Relaxed crystal structures

YbAuAl (Pnma), relaxed in r2SCAN:
{"group": "Pnma", "cell": {"a": 7.176, "b": 4.475, "c": 7.706}, "sites": [["Yb", "4c", 0.0145, 0.25, 0.1871], ["Au", "4c", 0.2872, 0.25, 0.892], ["Al", "4c", 0.1598, 0.25, 0.5702]]}

ScAuAl (Pnma), relaxed in r2SCAN:
{"group": "Pnma", "cell": {"a": 6.746, "b": 4.316, "c": 7.612}, "sites": [["Sc", "4c", 0.0078, 0.25, 0.2024], ["Au", "4c", 0.279, 0.25, 0.9063], ["Al", "4c", 0.1787, 0.25, 0.5797]]}

ScAuBe (Pnma), relaxed in r2SCAN:
{"group": "Pnma", "cell": {"a": 6.552, "b": 4.192, "c": 6.985}, "sites": [["Sc", "4c", 0.0003, 0.25, 0.2028], ["Au", "4c", 0.2906, 0.25, 0.9068], ["Be", "4c", 0.1792, 0.25, 0.5764]]}

Cu2Au (Pnma), relaxed in r2SCAN:
{"group": "Pnma", "cell": {"a": 5.33, "b": 3.832, "c": 7.978}, "sites": [["Cu", "4c", 0.1121, 0.25, 0.2465], ["Au", "4c", 0.1384, 0.25, 0.5922], ["Cu", "4c", 0.1282, 0.25, 0.9208]]}

Pd2Au (Pnma), relaxed in r2SCAN:
{"group": "Pnma", "cell": {"a": 5.634, "b": 3.966, "c": 8.46}, "sites": [["Pd", "4c", 0.1285, 0.25, 0.2499], ["Au", "4c", 0.1261, 0.25, 0.5852], ["Pd", "4c", 0.1215, 0.25, 0.9168]]}

TaPdAu (Pnma), relaxed in r2SCAN:
{"group": "Pnma", "cell": {"a": 5.751, "b": 4.009, "c": 8.456}, "sites": [["Ta", "4c", 0.1224, 0.25, 0.2458], ["Au", "4c", 0.1283, 0.25, 0.5836], ["Pd", "4c", 0.1244, 0.25, 0.9147]]}

WPdAu (Pnma), relaxed in r2SCAN:
{"group": "Pnma", "cell": {"a": 5.517, "b": 4.113, "c": 8.259}, "sites": [["W", "4c", 0.1214, 0.25, 0.2464], ["Au", "4c", 0.1292, 0.25, 0.5861], ["Pd", "4c", 0.1271, 0.25, 0.9156]]}

TaPdAu (Ama2), relaxed in r2SCAN:
{"group": "Ama2", "cell": {"a": 4.69, "b": 4.919, "c": 8.486}, "sites": [["Ta", "4b", 0.25, 0.195, 0], ["Pd", "4b", 0.25, 0.1847, 0.3369], ["Au", "4b", 0.25, 0.1888, 0.6693]]}

TaPdAu (Pmmm), relaxed in r2SCAN:
{"group": "Pmmm", "cell": {"a": 2.901, "b": 3.965, "c": 8.485}, "sites": [["Ta", "1a", 0, 0, 0], ["Ta", "1h", 0.5, 0.5, 0.5], ["Pd", "2t", 0.5, 0.5, 0.1641], ["Au", "2q", 0, 0, 0.3318]]}
